Relaxed structures: Fm-3m BaF2(110) on Pnma LaGaO3(001)

3 cells of BaF2(110) on 2 of LaGaO3(001), with [1-1-2] along [010]; the film is strained by +3.1% and +3.0% in the plane and −2.6% along its normal. The learned potential PET-MAD placed the film on the substrate, for up to three pairs of terminations. DFT then relaxed up to 6 Å on each side of the interface, with the rest of the substrate held and the rest of the film rigid, and the same atoms of each slab alone.

The interface (27 Ba, 54 F, 28 Ga, 28 La and 84 O atoms), relaxed in r2SCAN+rVV10:
221
Lattice="0 7.7711 0 -10.9816 0 0 0 0 51.2" pbc="T T F"
O -10.277 3.737 6.811
O -4.787 3.737 6.811
O -6.594 7.751 6.784
O -1.103 7.751 6.784
O -8.108 5.605 7.471
O -2.617 5.605 7.471
La -5.613 1.809 7.827
La -0.122 1.809 7.827
Ga -8.649 3.85 7.773
Ga -3.159 3.85 7.773
La -5.672 5.69 7.773
La -0.182 5.69 7.773
Ga -8.094 7.601 7.838
Ga -2.603 7.601 7.838
O -8.163 2.04 7.972
O -2.672 2.04 7.972
O -9.76 7.546 8.682
O -4.269 7.546 8.682
O -6.809 4.099 9.324
O -1.318 4.099 9.324
O -9.505 4.109 9.421
O -4.014 4.109 9.421
O -7.077 7.564 9.482
O -1.586 7.564 9.482
O -10.963 1.887 10.247
O -5.472 1.887 10.247
La -8.169 2.017 10.56
La -2.679 2.017 10.56
Ga -10.956 3.872 10.638
Ga -5.465 3.872 10.638
La -8.283 5.786 10.598
La -2.793 5.786 10.598
Ga -5.52 0.005 10.667
Ga -0.029 0.005 10.667
O -10.886 5.875 10.963
O -5.395 5.875 10.963
O -9.423 0.274 11.792
O -3.932 0.274 11.792
O -9.508 3.578 11.96
O -4.018 3.578 11.96
O -6.717 0.287 12.151
O -1.226 0.287 12.151
O -6.717 3.599 12.151
O -1.226 3.599 12.151
O -8.187 5.828 13.002
O -2.696 5.828 13.002
Ga -8.236 0 13.384
Ga -2.745 0 13.384
La -10.86 1.943 13.356
La -5.369 1.943 13.356
Ga -8.236 3.886 13.384
Ga -2.745 3.886 13.384
La -5.613 5.828 13.412
La -0.122 5.828 13.412
O -8.286 1.943 13.766
O -2.795 1.943 13.766
O -9.755 4.173 14.617
O -4.265 4.173 14.617
O -9.755 7.484 14.617
O -4.265 7.484 14.617
O -7.01 4.173 14.906
O -1.519 4.173 14.906
O -7.01 7.484 14.906
O -1.519 7.484 14.906
O -5.54 1.943 15.758
O -0.05 1.943 15.758
Ga -5.491 0 16.139
Ga 0 0 16.139
Ga -5.491 3.886 16.139
Ga 0 3.886 16.139
La -8.358 5.828 16.111
La -2.867 5.828 16.111
La -8.114 1.943 16.167
La -2.624 1.943 16.167
O -10.932 5.828 16.521
O -5.441 5.828 16.521
O -9.462 0.287 17.372
O -3.971 0.287 17.372
O -9.462 3.599 17.372
O -3.971 3.599 17.372
O -6.717 0.287 17.661
O -1.226 0.287 17.661
O -6.717 3.599 17.661
O -1.226 3.599 17.661
O -8.187 5.828 18.513
O -2.696 5.828 18.513
Ga -8.236 0 18.894
Ga -2.745 0 18.894
La -10.86 1.943 18.866
La -5.369 1.943 18.866
Ga -8.236 3.886 18.894
Ga -2.745 3.886 18.894
La -5.613 5.828 18.923
La -0.122 5.828 18.923
O -8.286 1.943 19.276
O -2.795 1.943 19.276
O -9.788 7.508 20.084
O -4.324 7.498 20.065
O -1.362 4.186 20.227
O -9.617 4.134 20.287
O -4.11 4.14 20.328
O -6.863 4.197 20.254
O -7.055 7.546 20.472
O -1.564 7.552 20.472
O -10.979 1.934 21.316
O -5.45 1.954 21.308
La -2.737 1.931 21.62
La -8.31 5.799 21.626
La -2.802 5.799 21.646
Ga -5.516 0.018 21.677
Ga 0.001 0.017 21.656
La -8.228 1.891 21.672
Ga -5.536 3.875 21.677
Ga -0.038 3.868 21.663
O -0.021 5.844 21.939
O -5.543 5.833 22.015
O -3.877 0.149 22.673
O -1.621 3.679 22.737
O -9.399 0.145 22.781
O -7.048 3.615 22.814
O -6.702 0.297 23.323
O -9.808 3.714 23.263
O -1.184 0.221 23.367
O -4.339 3.751 23.405
O -8.245 5.794 24.122
O -2.673 5.835 24.171
Ga -2.905 0.026 24.281
Ga -8.105 3.848 24.338
Ga -2.587 3.854 24.333
La -10.957 5.886 24.315
La -5.643 5.811 24.397
Ga -8.374 0.012 24.474
La -5.465 1.944 24.748
La -0.018 1.914 24.706
O -2.822 1.951 24.749
O -8.443 2.016 24.814
O -1.01 4.018 25.386
O -4.419 7.6 25.356
O -6.617 3.944 25.542
O -9.987 7.633 25.47
F -7.093 7.626 25.985
F -10.901 2.084 27.291
F -5.486 1.801 27.377
Ba -8.189 2.14 27.443
F -9.297 4.484 27.645
F -3.602 4.669 27.594
F -1.762 7.061 27.614
Ba -0.95 4.572 27.804
Ba -4.295 7.163 27.768
F -8.999 0.643 29.493
Ba -0.776 0.715 29.527
Ba -4.581 3.27 29.529
F -7.251 3.316 29.63
Ba -8.259 5.811 29.602
F -5.597 5.876 29.628
F -3.522 0.806 29.741
F -1.848 3.174 29.748
F -10.877 5.984 29.802
F -5.49 1.944 31.736
F -10.881 1.996 31.728
Ba -8.188 1.959 31.731
F -9.127 4.528 31.726
F -3.646 4.609 31.707
F -1.821 7.134 31.737
F -7.293 7.174 31.74
Ba -0.902 4.572 31.794
Ba -4.546 7.165 31.77
F -9.139 0.656 33.865
F -3.619 0.7 33.864
Ba -0.887 0.677 33.864
F -1.818 3.247 33.865
F -7.279 3.291 33.864
Ba -4.548 3.267 33.864
F -5.479 5.837 33.865
F -10.94 5.881 33.864
Ba -8.208 5.858 33.864
F -10.94 1.995 35.984
Ba -8.208 1.972 35.984
F -5.479 1.951 35.985
F -9.139 4.542 35.985
F -3.619 4.586 35.984
Ba -0.887 4.562 35.984
F -1.818 7.132 35.985
F -7.279 7.176 35.984
Ba -4.548 7.153 35.984
F -9.139 0.656 38.104
F -3.619 0.7 38.104
Ba -0.887 0.677 38.104
F -1.818 3.247 38.104
F -7.279 3.291 38.104
Ba -4.548 3.267 38.104
F -5.479 5.837 38.104
F -10.94 5.881 38.104
Ba -8.208 5.858 38.104
F -10.939 1.997 40.249
Ba -8.209 1.972 40.212
F -5.477 1.954 40.248
F -9.138 4.544 40.248
F -3.617 4.587 40.249
Ba -0.888 4.563 40.212
F -1.817 7.135 40.248
F -7.278 7.178 40.249
Ba -4.549 7.153 40.212
F -3.617 0.699 42.35
F -7.278 3.289 42.35
F -10.938 5.88 42.35
F -9.138 0.657 42.352
F -1.817 3.247 42.352
F -5.477 5.838 42.352
Ba -0.887 0.676 42.451
Ba -4.547 3.266 42.451
Ba -8.208 5.857 42.451
Ba -8.208 1.97 44.327
Ba -0.887 4.56 44.327
Ba -4.547 7.151 44.327
F -5.561 1.825 44.401
F -10.851 2.115 44.409
F -9.222 4.416 44.401
F -3.53 4.705 44.409
F -1.901 7.006 44.401
F -7.19 7.296 44.409

The strained slab of Fm-3m BaF2(110) alone (27 Ba and 54 F atoms), relaxed in r2SCAN+rVV10:
81
Lattice="0 7.7711 0 -10.9816 0 0 0 0 30.24" pbc="T T F"
F -5.561 1.842 6.709
F -10.868 2.105 6.709
F -9.221 4.433 6.71
F -3.548 4.695 6.708
F -1.901 7.023 6.711
F -7.208 7.285 6.709
Ba -8.216 1.973 6.78
Ba -0.894 4.564 6.78
Ba -4.555 7.154 6.78
Ba -0.894 0.679 8.677
Ba -4.555 3.268 8.675
Ba -8.215 5.858 8.676
F -9.145 0.657 8.762
F -3.625 0.7 8.763
F -1.824 3.248 8.762
F -7.285 3.29 8.762
F -5.485 5.838 8.762
F -10.945 5.881 8.763
F -10.945 1.997 10.869
Ba -8.215 1.973 10.903
F -5.487 1.95 10.87
F -9.147 4.54 10.869
F -3.623 4.588 10.87
Ba -0.895 4.564 10.903
F -1.826 7.13 10.869
F -7.284 7.179 10.87
Ba -4.555 7.154 10.903
F -9.146 0.656 13.005
F -3.625 0.701 13.005
Ba -0.894 0.677 13.004
F -1.825 3.247 13.005
F -7.286 3.291 13.005
Ba -4.555 3.268 13.004
F -5.486 5.837 13.005
F -10.946 5.881 13.005
Ba -8.215 5.858 13.004
F -10.946 1.996 15.124
Ba -8.215 1.972 15.124
F -5.486 1.952 15.125
F -9.146 4.542 15.125
F -3.625 4.586 15.124
Ba -0.894 4.563 15.124
F -1.825 7.133 15.125
F -7.286 7.176 15.124
Ba -4.555 7.153 15.124
F -9.146 0.656 17.244
F -3.625 0.701 17.244
Ba -0.894 0.677 17.244
F -1.825 3.247 17.244
F -7.286 3.291 17.244
Ba -4.555 3.268 17.244
F -5.486 5.837 17.244
F -10.946 5.881 17.244
Ba -8.215 5.858 17.244
F -10.945 1.997 19.389
Ba -8.216 1.972 19.352
F -5.484 1.954 19.388
F -9.145 4.544 19.388
F -3.624 4.588 19.389
Ba -0.895 4.563 19.352
F -1.823 7.135 19.388
F -7.285 7.178 19.389
Ba -4.556 7.153 19.352
F -9.145 0.657 21.492
F -3.624 0.699 21.49
F -1.823 3.248 21.492
F -7.285 3.289 21.49
F -5.484 5.838 21.492
F -10.945 5.88 21.49
Ba -0.894 0.676 21.591
Ba -4.554 3.267 21.591
Ba -8.215 5.857 21.591
F -5.568 1.826 23.541
Ba -8.215 1.97 23.467
F -10.858 2.115 23.549
F -9.229 4.416 23.541
Ba -0.894 4.56 23.467
F -3.537 4.706 23.549
F -1.908 7.006 23.541
Ba -4.554 7.151 23.467
F -7.197 7.296 23.549

The interface (27 Ba, 54 F, 28 Ga, 28 La and 84 O atoms), relaxed in r2SCAN+rVV10:
221
Lattice="0 7.7711 0 -10.9816 0 0 0 0 50.4" pbc="T T F"
O -6.434 0.043 6.505
O -0.944 0.043 6.505
O -6.437 3.844 6.505
O -0.946 3.844 6.505
O -8.493 5.83 7.114
O -3.003 5.83 7.114
La -10.934 1.947 7.425
La -5.444 1.947 7.425
La -5.505 5.832 7.428
La -0.015 5.832 7.428
Ga -8.038 3.956 7.51
Ga -2.547 3.956 7.51
Ga -8.037 7.705 7.51
Ga -2.547 7.705 7.51
O -8.355 1.942 7.569
O -2.864 1.942 7.569
O -9.702 4.029 8.662
O -4.211 4.029 8.662
O -9.701 7.627 8.665
O -4.21 7.627 8.665
O -7.033 4.169 9.112
O -1.542 4.169 9.112
O -7.03 7.482 9.11
O -1.54 7.482 9.11
O -5.61 1.943 9.838
O -0.119 1.943 9.838
Ga -10.97 0.014 10.224
Ga -5.479 0.014 10.224
La -8.16 1.944 10.192
La -2.669 1.944 10.192
Ga -10.97 3.873 10.225
Ga -5.479 3.873 10.225
La -8.378 5.829 10.207
La -2.887 5.829 10.207
O -10.856 5.828 10.566
O -5.366 5.828 10.566
O -9.472 0.305 11.464
O -3.981 0.305 11.464
O -9.472 3.58 11.464
O -3.981 3.58 11.464
O -6.717 0.287 11.751
O -1.226 0.287 11.751
O -6.717 3.599 11.751
O -1.226 3.599 11.751
O -8.187 5.828 12.602
O -2.696 5.828 12.602
Ga -8.236 0 12.984
Ga -2.745 0 12.984
La -10.86 1.943 12.956
La -5.369 1.943 12.956
Ga -8.236 3.886 12.984
Ga -2.745 3.886 12.984
La -5.613 5.828 13.012
La -0.122 5.828 13.012
O -8.286 1.943 13.366
O -2.795 1.943 13.366
O -9.755 4.173 14.217
O -4.265 4.173 14.217
O -9.755 7.484 14.217
O -4.265 7.484 14.217
O -7.01 4.173 14.506
O -1.519 4.173 14.506
O -7.01 7.484 14.506
O -1.519 7.484 14.506
O -5.54 1.943 15.358
O -0.05 1.943 15.358
Ga -5.491 0 15.739
Ga 0 0 15.739
Ga -5.491 3.886 15.739
Ga 0 3.886 15.739
La -8.358 5.828 15.711
La -2.867 5.828 15.711
La -8.114 1.943 15.768
La -2.624 1.943 15.768
O -10.932 5.828 16.121
O -5.441 5.828 16.121
O -9.462 0.287 16.972
O -3.971 0.287 16.972
O -9.462 3.599 16.972
O -3.971 3.599 16.972
O -6.717 0.287 17.261
O -1.226 0.287 17.261
O -6.717 3.599 17.261
O -1.226 3.599 17.261
O -8.187 5.828 18.113
O -2.696 5.828 18.113
Ga -8.236 0 18.494
Ga -2.745 0 18.494
La -10.86 1.943 18.466
La -5.369 1.943 18.466
Ga -8.236 3.886 18.494
Ga -2.745 3.886 18.494
La -5.613 5.828 18.523
La -0.122 5.828 18.523
O -8.286 1.943 18.876
O -2.795 1.943 18.876
O -9.763 4.162 19.714
O -4.286 4.157 19.69
O -9.772 7.493 19.696
O -4.299 7.497 19.662
O -7.018 4.134 20.04
O -1.51 4.166 20.037
O -1.517 7.492 20.038
O -7.03 7.521 20.053
O -5.558 1.941 20.898
O -0.103 1.938 20.894
Ga -5.474 0.013 21.241
La -8.045 1.955 21.243
La -8.365 5.809 21.192
La -2.862 5.832 21.204
La -2.581 1.973 21.277
Ga -10.978 3.891 21.291
Ga -5.492 3.881 21.269
Ga -10.971 7.768 21.254
O -10.868 5.837 21.639
O -5.475 5.844 21.556
O -3.861 0.202 22.271
O -3.9 3.713 22.325
O -9.388 0.298 22.359
O -9.393 3.571 22.367
O -1.145 0.226 22.911
O -6.634 3.649 22.921
O -1.153 3.661 22.895
O -6.631 0.23 22.952
O -8.146 5.766 23.674
O -2.519 5.841 23.687
Ga -8.294 0.026 23.868
Ga -2.837 0.035 23.86
Ga -8.385 3.815 23.945
Ga -2.853 3.914 23.884
La -5.636 5.839 23.96
La -10.97 5.876 24.131
La -10.884 1.883 24.159
O -2.702 1.99 24.245
La -5.286 1.986 24.357
O -8.04 1.992 24.506
O -4.308 7.618 24.967
O -9.954 3.964 25.088
O -4.306 4.156 25.09
O -9.673 7.647 25.08
F -6.615 6.482 26.179
F -1.236 6.043 26.305
F -0.57 1.372 26.398
F -5.659 1.879 26.681
Ba -8.087 1.013 27.05
Ba -4.027 6.114 27.056
Ba -0.641 3.713 27.346
F -9.508 2.719 28.277
F -2.682 4.615 28.588
F -5.452 4.982 28.971
F -8.924 7.366 28.999
Ba -0.687 7.561 28.976
F -3.422 7.69 28.977
Ba -4.326 2.462 29.068
Ba -8.047 4.794 29.127
F -1.642 2.161 29.198
F -6.941 2.34 29.17
F -10.668 5.151 29.225
F -10.737 1.027 31.134
F -5.249 1.019 31.142
F -7.099 6.22 31.149
Ba -4.328 6.232 31.132
F -1.636 6.282 31.139
Ba -8.037 1.031 31.169
F -8.96 3.595 31.229
F -3.469 3.679 31.245
Ba -0.741 3.659 31.19
Ba -4.365 2.337 33.299
F -1.635 2.317 33.299
F -7.096 2.361 33.299
Ba -8.025 4.928 33.299
F -5.295 4.907 33.299
F -10.756 4.951 33.299
F -8.956 7.497 33.299
F -3.435 7.541 33.299
Ba -0.704 7.518 33.299
Ba -8.025 1.042 35.418
F -5.295 1.021 35.419
F -10.756 1.065 35.419
F -8.956 3.612 35.419
Ba -0.704 3.632 35.418
F -3.435 3.656 35.419
F -7.096 6.246 35.419
Ba -4.365 6.223 35.418
F -1.635 6.202 35.419
Ba -4.365 2.337 37.538
F -1.635 2.317 37.539
F -7.096 2.361 37.538
Ba -8.025 4.928 37.538
F -5.295 4.907 37.539
F -10.756 4.951 37.538
F -8.956 7.497 37.539
F -3.435 7.541 37.538
Ba -0.704 7.518 37.538
Ba -8.026 1.042 39.647
Ba -0.705 3.633 39.647
Ba -4.366 6.223 39.647
F -5.294 1.024 39.682
F -10.755 1.067 39.683
F -8.954 3.614 39.682
F -3.434 3.657 39.683
F -7.095 6.248 39.683
F -1.633 6.205 39.682
F -1.633 2.317 41.786
F -7.094 2.359 41.784
F -10.755 4.949 41.784
F -5.294 4.908 41.786
F -8.955 7.498 41.786
F -3.434 7.54 41.784
Ba -4.364 2.336 41.885
Ba -8.025 4.927 41.885
Ba -0.704 7.517 41.885
F -5.378 0.895 43.836
Ba -8.025 1.04 43.762
F -10.668 1.185 43.844
F -9.039 3.486 43.836
Ba -0.704 3.63 43.762
F -3.346 3.775 43.844
F -1.718 6.076 43.836
Ba -4.364 6.221 43.762
F -7.007 6.366 43.844
